Relaxed structures: Im-3m V(110) on Fm-3m NiSi2(111)

8 cells of V(110) on 4 of NiSi2(111), with [3-31] along [1-21]; the film is strained by +2.6% and −2.9% in the plane and +0.3% along its normal. The learned potential PET-MAD placed the film on the substrate, for up to three pairs of terminations. DFT then relaxed up to 6 Å on each side of the interface, with the rest of the substrate held and the rest of the film rigid, and the same atoms of each slab alone.

The strained slab of Im-3m V(110) alone (V48), relaxed in r2SCAN+rVV10:
48
Lattice="0 6.5824 0 -7.6007 0 0 0 0 24" pbc="T T F"
V -1.831 0.516 6.823
V -4.681 1.339 6.823
V -7.532 2.162 6.823
V -2.781 2.985 6.823
V -5.632 3.807 6.823
V -0.881 4.63 6.823
V -3.731 5.453 6.823
V -6.582 6.276 6.823
V -0.406 0.103 8.823
V -3.256 0.926 8.823
V -6.106 1.749 8.823
V -1.355 2.572 8.823
V -4.206 3.395 8.823
V -7.056 4.217 8.823
V -2.306 5.04 8.823
V -5.156 5.863 8.823
V -1.83 0.515 10.946
V -4.68 1.338 10.946
V -7.53 2.161 10.947
V -2.78 2.984 10.946
V -5.63 3.807 10.946
V -0.88 4.629 10.946
V -3.73 5.452 10.946
V -6.58 6.275 10.947
V -0.405 0.104 13.045
V -3.256 0.927 13.045
V -6.106 1.75 13.045
V -1.355 2.573 13.045
V -4.205 3.396 13.045
V -7.056 4.218 13.045
V -2.305 5.041 13.045
V -5.156 5.864 13.045
V -1.833 0.515 15.182
V -4.683 1.337 15.182
V -7.534 2.16 15.182
V -2.783 2.983 15.182
V -5.633 3.806 15.182
V -0.883 4.629 15.182
V -3.733 5.452 15.182
V -6.584 6.274 15.182
V -0.411 0.102 17.157
V -3.261 0.925 17.157
V -6.111 1.748 17.157
V -1.361 2.57 17.157
V -4.211 3.393 17.157
V -7.061 4.216 17.157
V -2.311 5.039 17.157
V -5.161 5.862 17.157
